Relaxed surfaces of Ti6B11Tl (R-3m)

Miller indices refer to the conventional cell with roughly a = 3.0 Å, c = 128.4 Å. A slab's termination, or an adsorbate's site, needn't be the most stable one. Unless it was free, the lattice is the bulk crystal's, which may come from another functional.

A (0 1 -1 17) slab (110 B, 60 Ti and 10 Tl atoms), relaxed in PBEsol with the first 68 atoms held:
180
Lattice="3.0333 0 0 1.5166 45.067 0 0 0 27.3304" pbc="T T F"
B 3.033 21.897 11.343
Ti 3.033 16.812 11.419
B 1.517 35.34 11.409
B 3.033 38.629 11.632
B 1.517 15.017 11.718
Ti 3.033 33.552 11.711
B 3.033 28.474 11.789
Tl 3.033 7.712 11.945
Ti 1.517 5.161 11.98
B 1.517 31.763 12.012
B 1.517 0.141 12.079
Ti 1.517 26.686 12.091
B 1.517 21.607 12.169
B 3.033 3.45 12.309
B 3.033 24.897 12.393
Ti 1.517 43.415 12.379
B 3.033 14.72 12.542
Ti 3.033 19.822 12.472
B 1.517 38.34 12.458
B 3.033 41.629 12.682
B 1.517 18.028 12.772
B 3.033 31.473 12.839
Ti 3.033 36.55 12.76
Tl 3.033 10.457 12.906
Ti 1.517 13.009 12.871
B 1.517 3.152 13.133
Ti 1.517 29.685 13.14
B 1.517 34.762 13.062
B 1.517 24.607 13.219
Ti 3.033 1.357 13.432
B 3.033 27.896 13.442
Ti 3.033 22.817 13.52
B 1.517 41.34 13.508
B 3.033 17.738 13.598
B 3.033 44.631 13.732
B 1.517 21.029 13.822
Ti 3.033 39.551 13.81
Ti 1.517 15.944 13.898
B 3.033 34.473 13.888
B 1.517 37.762 14.111
B 3.033 14.149 14.198
Ti 1.517 32.684 14.19
B 1.517 27.607 14.269
Tl 1.517 6.845 14.425
Ti 3.033 4.293 14.459
B 3.033 30.895 14.492
B 3.033 20.739 14.649
Ti 3.033 25.819 14.571
B 1.517 44.34 14.558
B 1.517 2.582 14.788
B 1.517 24.029 14.872
B 3.033 37.472 14.938
Ti 3.033 42.547 14.858
B 1.517 13.852 15.022
Ti 1.517 18.954 14.951
Ti 1.517 35.682 15.239
B 1.517 40.762 15.161
B 3.033 17.161 15.252
B 1.517 30.606 15.318
Tl 1.517 9.589 15.385
Ti 3.033 12.141 15.35
B 3.033 33.894 15.541
B 3.033 2.285 15.612
Ti 3.033 28.817 15.62
B 3.033 23.739 15.698
Ti 1.517 0.49 15.912
B 1.517 27.028 15.922
B 3.033 40.472 15.988
Tl 3.033 12.302 7.076
B 3.033 5.026 7.598
Ti 3.033 21.437 7.649
B 3.033 26.51 7.687
B 1.517 19.818 7.899
Ti 3.033 38.178 7.931
B 3.033 33.081 7.964
B 3.033 43.24 7.979
B 1.517 4.85 8.103
Ti 1.517 14.61 8.086
B 1.517 26.308 8.19
Ti 1.517 31.447 8.232
B 1.517 36.595 8.177
Ti 3.033 2.998 8.546
B 1.517 43.037 8.482
B 3.033 19.42 8.578
Ti 3.033 24.489 8.633
B 3.033 29.732 8.562
B 3.033 36.161 8.847
B 1.517 1.337 8.853
B 1.517 22.719 8.855
Ti 3.033 41.218 8.924
Tl 1.517 8.643 9.026
Ti 1.517 17.691 9.002
B 1.517 39.456 9.147
B 3.033 15.915 9.224
Ti 1.517 34.372 9.197
B 1.517 29.37 9.252
Ti 3.033 6.049 9.5
B 3.033 0.995 9.559
Ti 3.033 27.58 9.615
B 3.033 32.61 9.584
B 3.033 22.44 9.681
B 1.517 4.297 9.813
B 1.517 25.761 9.9
Ti 3.033 44.293 9.917
Tl 1.517 11.469 9.978
Ti 1.517 20.676 10.032
B 3.033 39.172 9.971
B 1.517 15.633 10.068
B 1.517 42.483 10.19
Ti 3.033 13.925 10.345
B 3.033 18.884 10.297
Ti 1.517 37.404 10.321
B 1.517 32.332 10.388
B 3.033 35.598 10.559
B 3.033 4.018 10.652
B 3.033 25.469 10.73
Ti 3.033 30.553 10.706
Ti 1.517 2.225 10.995
Ti 1.517 23.669 11.04
B 1.517 28.775 10.956
B 3.033 42.194 11.02
B 1.517 18.598 11.118
B 3.033 0.435 11.257
Ti 1.517 40.403 11.333
Ti 1.517 21.966 15.997
B 1.517 16.867 16.074
B 1.517 43.77 16.213
Ti 3.033 15.077 16.335
B 3.033 20.174 16.31
Ti 1.517 38.699 16.291
B 1.517 33.593 16.374
Ti 3.033 31.815 16.625
B 3.033 36.9 16.601
B 1.517 13.284 16.679
B 3.033 26.771 16.771
B 1.517 30.036 16.942
Ti 1.517 3.377 16.985
Ti 1.517 24.965 17.009
B 3.033 43.484 17.034
B 1.517 19.886 17.14
B 3.033 1.668 17.263
Ti 1.517 41.692 17.298
Tl 3.033 5.833 17.353
Ti 3.033 18.076 17.414
B 3.033 23.197 17.359
B 1.517 36.607 17.43
B 3.033 13.004 17.517
B 3.033 39.929 17.649
B 3.033 29.759 17.747
Ti 3.033 34.789 17.715
Ti 1.517 11.253 17.831
B 1.517 16.307 17.771
B 1.517 1.387 18.107
Ti 1.517 27.997 18.133
B 1.517 32.999 18.079
B 1.517 22.912 18.184
Tl 3.033 8.659 18.305
Ti 1.517 44.677 18.328
Ti 3.033 21.151 18.407
B 3.033 15.964 18.477
B 3.033 26.208 18.483
B 1.517 39.649 18.476
Ti 3.033 37.88 18.697
Ti 1.517 14.304 18.785
B 1.517 19.332 18.849
B 3.033 32.637 18.769
B 3.033 42.949 18.753
Ti 1.517 30.921 19.099
B 1.517 36.061 19.141
Ti 3.033 2.692 19.244
B 3.033 12.452 19.228
B 1.517 25.773 19.154
B 3.033 19.129 19.352
Ti 3.033 24.19 19.399
B 3.033 29.288 19.367
B 1.517 42.551 19.431
B 3.033 35.858 19.643
B 1.517 12.275 19.732
Ti 3.033 40.931 19.682
Tl 1.517 4.999 20.255

A (01-18) slab (88 B, 48 Ti and 8 Tl atoms), relaxed in PBEsol with the first 61 atoms held:
144
Lattice="3.0333 0 0 0 43.1106 0 0 0 26.527" pbc="T T F"
B 1.517 2.714 11.053
B 0 29.72 11.064
B 1.517 26.439 11.411
B 0 42.547 11.401
Ti 0 10.703 11.482
Tl 1.517 16.279 11.512
Ti 0 21.656 11.51
Ti 1.517 37.701 11.491
B 1.517 5.85 11.57
B 0 32.856 11.58
B 0 2.571 11.917
B 1.517 29.577 11.928
Ti 0 13.772 11.987
Tl 1.517 19.148 11.985
Ti 0 24.725 12.016
Ti 1.517 40.837 12.007
B 1.517 8.988 12.087
B 0 35.991 12.096
B 0 5.707 12.434
B 1.517 32.713 12.444
Ti 1.517 0.861 12.523
Ti 0 27.871 12.534
B 1.517 12.143 12.606
B 1.517 23.008 12.621
B 0 39.127 12.613
Ti 1.517 3.998 13.04
B 0 8.844 12.95
Ti 0 31.002 13.05
B 1.517 35.849 12.96
B 1.517 26.156 13.139
B 0 42.262 13.129
B 0 11.992 13.469
B 0 22.858 13.483
B 1.517 38.984 13.477
B 0 2.287 13.645
Ti 1.517 7.13 13.555
Ti 0 34.14 13.566
B 1.517 29.293 13.656
B 0 26.012 14.003
B 1.517 42.12 13.993
Ti 1.517 10.276 14.074
Tl 0 15.852 14.104
Ti 1.517 21.229 14.102
Ti 0 37.274 14.083
B 0 5.423 14.162
B 1.517 32.429 14.172
B 1.517 2.145 14.509
B 0 29.15 14.52
Ti 1.517 13.345 14.579
Tl 0 18.721 14.577
Ti 1.517 24.298 14.608
Ti 0 40.41 14.599
B 0 8.561 14.679
B 1.517 35.565 14.688
B 1.517 5.281 15.026
B 0 32.287 15.036
Ti 0 0.434 15.115
Ti 1.517 27.444 15.126
B 0 11.716 15.198
B 0 22.581 15.213
B 1.517 38.7 15.205
Ti 0 28.673 7.494
B 1.517 23.797 7.72
B 0 39.926 7.714
B 1.517 27.117 8.012
Ti 0 31.832 8
B 0 23.677 8.247
B 1.517 39.839 8.249
Tl 0 16.551 8.548
B 1.517 30.151 8.471
Ti 0 34.946 8.514
B 0 3.086 8.734
Tl 0 19.512 8.766
B 0 26.878 8.782
Ti 1.517 11.064 9.027
Ti 1.517 22.019 8.984
B 1.517 33.278 8.981
Ti 0 38.115 8.964
B 0 6.233 9.231
B 1.517 2.934 9.269
B 0 30 9.337
Ti 1.517 25.179 9.432
B 0 9.489 9.532
Ti 1.517 14.163 9.466
B 1.517 36.383 9.489
Ti 0 41.241 9.491
B 1.517 6.177 9.796
B 0 33.132 9.852
Ti 0 1.257 10.01
B 0 12.541 10.004
B 0 23.428 10.025
Ti 1.517 28.312 9.983
B 1.517 39.546 10.019
B 1.517 9.257 10.306
B 0 36.266 10.355
Ti 0 4.406 10.476
B 0 26.592 10.549
Ti 1.517 31.429 10.465
B 1.517 42.683 10.547
B 1.517 12.398 10.873
B 1.517 23.291 10.891
B 0 39.407 10.882
Ti 0 7.592 10.99
Ti 1.517 34.56 10.982
B 1.517 8.411 15.54
Ti 0 3.576 15.624
Ti 1.517 30.59 15.602
B 0 35.446 15.558
B 1.517 41.84 15.723
B 0 25.749 15.783
Ti 0 6.692 16.103
B 1.517 11.575 16.064
B 1.517 22.454 16.085
Ti 1.517 33.742 16.131
B 0 38.568 16.059
B 1.517 1.871 16.25
B 0 28.845 16.303
Ti 0 20.832 16.626
B 1.517 25.511 16.558
Ti 1.517 36.889 16.595
B 0 41.7 16.586
Ti 0 9.825 16.655
B 1.517 5.006 16.75
B 0 32.004 16.807
B 1.517 28.791 16.873
B 0 1.746 17.115
Ti 0 12.985 17.106
Ti 0 23.934 17.057
Ti 1.517 40.007 17.115
B 1.517 8.127 17.307
Tl 1.517 15.489 17.328
B 0 35.214 17.343
B 1.517 31.908 17.372
Tl 1.517 18.448 17.543
Ti 1.517 0.023 17.641
B 0 4.863 17.613
B 1.517 11.327 17.842
B 1.517 35.069 17.876
Ti 1.517 3.192 18.084
B 0 7.889 18.075
B 0 11.204 18.369
B 0 41.409 18.357
Ti 1.517 6.332 18.593
B 1.517 41.324 18.892

A (01-12) slab (88 B, 48 Ti and 8 Tl atoms), relaxed in PBEsol with the first 64 atoms held:
144
Lattice="3.0333 0 0 0 42.5737 0 0 0 27.3819" pbc="T T F"
B 0 39.111 11.373
B 0 42.285 11.504
B 0 2.887 11.634
Ti 1.517 24.846 11.662
B 0 6.062 11.765
Ti 1.517 27.954 11.79
B 0 9.237 11.896
Ti 1.517 31.14 11.921
B 0 12.414 12.027
Ti 1.517 34.311 12.052
B 0 15.601 12.158
Ti 1.517 37.488 12.183
Tl 0 19.51 12.319
Ti 1.517 40.662 12.313
Ti 1.517 1.263 12.444
Tl 0 22.415 12.438
Ti 1.517 4.437 12.575
B 0 26.324 12.599
Ti 1.517 7.614 12.705
B 0 29.512 12.731
Ti 1.517 10.785 12.836
B 0 32.688 12.861
Ti 1.517 13.971 12.967
B 0 35.864 12.992
Ti 1.517 17.079 13.095
B 0 39.039 13.123
B 0 42.214 13.254
B 0 2.815 13.384
B 0 5.99 13.515
B 1.517 26.279 13.474
B 0 9.166 13.646
B 1.517 29.474 13.605
B 1.517 32.652 13.736
B 0 12.343 13.777
B 0 15.538 13.908
B 1.517 35.827 13.867
B 1.517 39.002 13.998
B 1.517 42.177 14.128
B 1.517 2.779 14.259
Ti 0 24.738 14.287
B 1.517 5.954 14.39
Ti 0 27.846 14.415
B 1.517 9.129 14.521
Ti 0 31.032 14.546
B 1.517 12.306 14.651
Ti 0 34.203 14.676
B 1.517 15.493 14.783
Ti 0 37.38 14.807
Tl 1.517 19.402 14.943
Ti 0 40.554 14.938
Ti 0 1.155 15.069
Tl 1.517 22.307 15.063
Ti 0 4.329 15.199
B 1.517 26.216 15.224
Ti 0 7.506 15.33
B 1.517 29.403 15.355
Ti 0 10.677 15.461
B 1.517 32.58 15.486
Ti 0 13.863 15.592
B 1.517 35.756 15.617
Ti 0 16.971 15.72
B 1.517 38.931 15.747
B 1.517 42.106 15.878
B 1.517 2.707 16.009
B 0 26.506 7.639
B 0 29.722 7.756
B 0 36.078 8.03
B 1.517 26.405 8.179
B 1.517 29.766 8.306
B 1.517 36.055 8.573
B 0 9.374 8.686
Ti 0 24.886 9.121
B 1.517 9.348 9.229
Tl 1.517 22.372 9.195
Ti 0 28.056 9.194
Tl 1.517 19.413 9.343
Ti 0 31.262 9.375
Ti 0 34.431 9.503
Ti 0 37.594 9.626
Ti 0 40.779 9.828
Ti 0 1.366 9.947
B 1.517 26.4 9.975
Ti 0 4.526 10.089
Ti 0 7.725 10.149
B 1.517 29.64 10.099
B 1.517 32.804 10.241
Ti 0 10.886 10.28
B 1.517 35.979 10.368
Ti 0 14.091 10.487
Ti 0 17.158 10.523
B 1.517 39.178 10.495
B 1.517 42.329 10.621
B 1.517 2.917 10.75
B 1.517 6.07 10.884
B 0 26.388 10.852
B 1.517 9.271 11.024
B 0 29.591 10.974
B 1.517 12.474 11.148
B 0 32.768 11.102
B 0 35.94 11.24
B 1.517 15.632 11.284
B 1.517 5.898 16.144
B 0 26.186 16.098
B 0 29.342 16.233
B 1.517 9.061 16.27
B 1.517 12.228 16.408
B 0 32.54 16.359
B 1.517 15.43 16.53
B 0 35.711 16.481
B 0 38.869 16.623
B 0 42.069 16.759
B 0 2.673 16.89
Ti 1.517 24.658 16.858
Ti 1.517 27.727 16.894
B 0 5.875 17.019
B 0 9.026 17.129
Ti 1.517 30.927 17.101
Ti 1.517 34.087 17.221
B 0 12.18 17.282
Ti 1.517 37.247 17.346
B 0 15.419 17.407
Ti 1.517 40.423 17.526
Ti 1.517 1.05 17.657
Ti 1.517 4.251 17.788
Ti 1.517 7.435 17.874
Ti 1.517 10.556 18.005
Tl 0 22.402 18.037
Ti 1.517 13.763 18.187
Tl 0 19.445 18.182
B 0 32.463 18.154
Ti 1.517 16.932 18.262
B 0 38.736 18.417
B 0 41.991 18.552
B 0 2.603 18.682
B 1.517 32.436 18.696
B 0 5.856 18.816
B 1.517 38.773 18.97
B 0 12.056 19.074
B 1.517 41.953 19.119
B 0 15.414 19.203
B 1.517 2.595 19.251
B 1.517 5.774 19.364
B 1.517 12.102 19.626
B 1.517 15.312 19.744

A (10-11) slab (88 B, 48 Ti and 8 Tl atoms), relaxed in PBEsol with the first 72 atoms held:
144
Lattice="3.0333 0 0 -1.5166 42.5467 0 0 0 28.4455" pbc="T T F"
Ti 1.517 4.819 11.629
Ti 1.517 1.643 11.695
Ti 0 37.836 11.825
Ti 0 41.012 11.76
Ti 0 34.657 11.891
Ti 0 28.296 12.022
Ti 0 31.484 11.956
Ti 0 25.186 12.086
B 0 12.784 12.341
B 0 15.98 12.275
B 0 9.604 12.406
B 0 3.249 12.537
B 0 6.426 12.472
B 0 0.072 12.603
B 1.517 36.265 12.733
B 1.517 39.442 12.668
B 1.517 33.087 12.799
B 1.517 26.719 12.93
B 1.517 29.909 12.864
Tl 1.517 22.808 13.01
Tl 1.517 19.901 13.07
B 1.517 12.8 13.216
B 1.517 15.99 13.151
B 1.517 6.444 13.347
B 1.517 9.621 13.282
B 1.517 3.267 13.413
B 1.517 0.09 13.478
B 0 39.46 13.544
B 0 36.283 13.609
B 0 29.925 13.74
B 0 33.105 13.674
B 0 26.729 13.806
Ti 0 17.522 13.995
Ti 0 11.225 14.125
Ti 0 14.413 14.059
Ti 0 8.052 14.19
Ti 0 1.697 14.321
Ti 0 4.873 14.255
Ti 1.517 41.066 14.386
Ti 1.517 34.711 14.517
Ti 1.517 37.89 14.452
Ti 1.517 28.35 14.648
Ti 1.517 31.538 14.582
Ti 1.517 25.241 14.712
B 1.517 16.034 14.902
B 1.517 9.658 15.033
B 1.517 12.838 14.967
B 1.517 6.48 15.098
B 1.517 0.126 15.229
B 1.517 3.303 15.164
B 0 39.496 15.294
B 0 33.141 15.425
B 0 36.319 15.36
B 0 29.963 15.491
Tl 0 22.862 15.637
B 0 26.773 15.556
Tl 0 19.955 15.697
B 0 12.854 15.843
B 0 16.044 15.777
B 0 9.676 15.908
B 0 3.321 16.039
B 0 6.498 15.974
B 0 0.144 16.104
B 1.517 36.337 16.235
B 1.517 39.514 16.17
B 1.517 33.159 16.301
B 1.517 26.783 16.432
B 1.517 29.979 16.366
Ti 1.517 17.576 16.621
Ti 1.517 14.467 16.685
Ti 1.517 8.106 16.816
Ti 1.517 11.279 16.751
B 1.517 42.528 7.617
B 1.517 39.338 7.689
B 1.517 29.818 7.886
B 1.517 26.599 7.963
B 1.517 0.081 8.154
B 0 39.278 8.241
B 0 29.896 8.434
B 0 26.531 8.51
Ti 0 1.675 9.154
Ti 1.517 40.963 9.161
Ti 1.517 37.764 9.268
Ti 1.517 28.242 9.422
Ti 1.517 31.453 9.401
Ti 1.517 34.607 9.415
Ti 1.517 25.076 9.542
Tl 0 22.573 9.781
B 1.517 0.068 9.959
B 1.517 3.14 9.952
B 0 39.365 10.036
B 1.517 6.401 10.089
B 1.517 9.569 10.054
Tl 0 19.63 10.107
B 0 36.186 10.107
B 0 29.877 10.232
B 0 33.059 10.172
B 0 26.636 10.305
B 0 9.646 10.608
B 0 3.252 10.742
B 0 6.371 10.663
B 0 0.055 10.845
B 1.517 39.395 10.91
B 1.517 33.056 11.045
B 1.517 36.226 10.978
B 1.517 29.881 11.106
B 1.517 26.677 11.181
Ti 1.517 17.451 11.425
Ti 1.517 8.016 11.594
Ti 1.517 11.192 11.573
Ti 1.517 14.374 11.581
Ti 1.517 4.938 16.842
Ti 1.517 1.784 16.889
Ti 0 41.119 16.856
Ti 0 37.954 17.002
Ti 0 28.388 17.126
Ti 0 31.577 17.134
Ti 0 34.763 17.12
Ti 0 25.311 17.283
B 0 16.085 17.526
B 0 12.879 17.602
B 0 6.51 17.721
B 0 9.696 17.665
B 0 3.283 17.843
B 1.517 36.448 18.036
B 1.517 33.122 18.104
B 1.517 16.125 18.402
B 1.517 9.693 18.541
B 1.517 12.882 18.477
B 1.517 3.458 18.605
B 1.517 6.536 18.6
Tl 1.517 23.131 18.6
B 0 36.394 18.592
B 0 33.197 18.657
Tl 1.517 20.187 18.925
Ti 0 17.684 19.168
Ti 0 4.929 19.347
Ti 0 8.126 19.297
Ti 0 11.301 19.307
Ti 0 14.519 19.286
B 1.517 16.228 20.198
B 1.517 12.863 20.273
B 0 16.161 20.745
B 0 12.941 20.821
